Relaxed point defects in SrPb2S3 (Immm)

Each is one defect in a periodic cell, named by the atoms that it adds and removes. Nearby atoms may have rearranged, and its site needn't be the most stable one. Unless it was free, the lattice is the bulk crystal's, which may come from another functional.

One S vacancy (Pb24S35Sr12), relaxed in r2SCAN+rVV10:
71
Lattice="0 0 -11.9258 -12.6689 0 0 -12.6689 12.6849 -11.9258" pbc="T T T"
Pb -23.179 10.559 -20.87
Pb -14.827 10.559 -20.87
Pb -19.003 10.66 -20.87
S -21.079 12.641 -20.87
S -16.928 12.641 -20.87
Pb -12.669 8.424 -17.896
Pb -21.116 8.47 -17.887
Pb -16.891 8.47 -17.887
S -23.218 10.567 -17.892
S -19.003 10.592 -17.883
S -14.789 10.567 -17.892
Sr -12.669 12.656 -17.88
S -12.669 4.247 -14.907
S -8.448 4.227 -14.907
S -4.221 4.227 -14.907
Sr -14.782 6.338 -14.907
Sr -10.556 6.338 -14.907
Sr -6.334 6.339 -14.907
S -16.891 8.448 -14.907
S -12.669 8.444 -14.907
S -8.446 8.448 -14.907
Pb -19.003 10.586 -14.907
Pb -14.785 10.559 -14.907
Pb -10.553 10.559 -14.907
S -12.669 12.675 -14.907
Sr -8.454 0.012 -11.912
Sr -4.215 0.012 -11.912
S -14.744 2.112 -11.926
S -10.594 2.112 -11.926
S -6.334 2.114 -11.925
Pb -12.669 4.134 -11.898
Pb -8.438 4.234 -11.908
Pb -4.231 4.234 -11.908
S -14.783 6.335 -11.915
S -10.555 6.335 -11.915
S -6.334 6.333 -11.922
Pb -12.669 8.424 -11.918
Pb -21.116 8.47 -11.927
Pb -16.891 8.47 -11.927
S -23.218 10.567 -11.923
S -19.003 10.592 -11.932
S -14.789 10.567 -11.923
Sr -12.669 12.656 -11.935
S -12.669 0.067 -8.944
Pb -6.334 2.116 -8.944
Pb -14.557 2.219 -8.944
Pb -10.781 2.219 -8.944
S -16.897 4.246 -8.944
S -8.44 4.246 -8.944
Sr -19.003 6.359 -8.944
Sr -14.826 6.353 -8.944
Sr -10.511 6.353 -8.944
S -16.834 8.441 -8.944
S -12.669 8.367 -8.944
S -8.503 8.441 -8.944
Sr -8.454 0.012 -5.977
Sr -4.215 0.012 -5.977
S -14.744 2.112 -5.962
S -10.594 2.112 -5.962
S -6.334 2.114 -5.964
Pb -12.669 4.134 -5.991
Pb -8.438 4.234 -5.981
Pb -4.231 4.234 -5.981
S -14.783 6.335 -5.974
S -10.555 6.335 -5.974
S -6.334 6.333 -5.967
S -8.452 0.005 -2.981
S -4.217 0.005 -2.981
Pb -14.783 2.118 -2.981
Pb -10.555 2.118 -2.981
Pb -6.334 2.121 -2.981
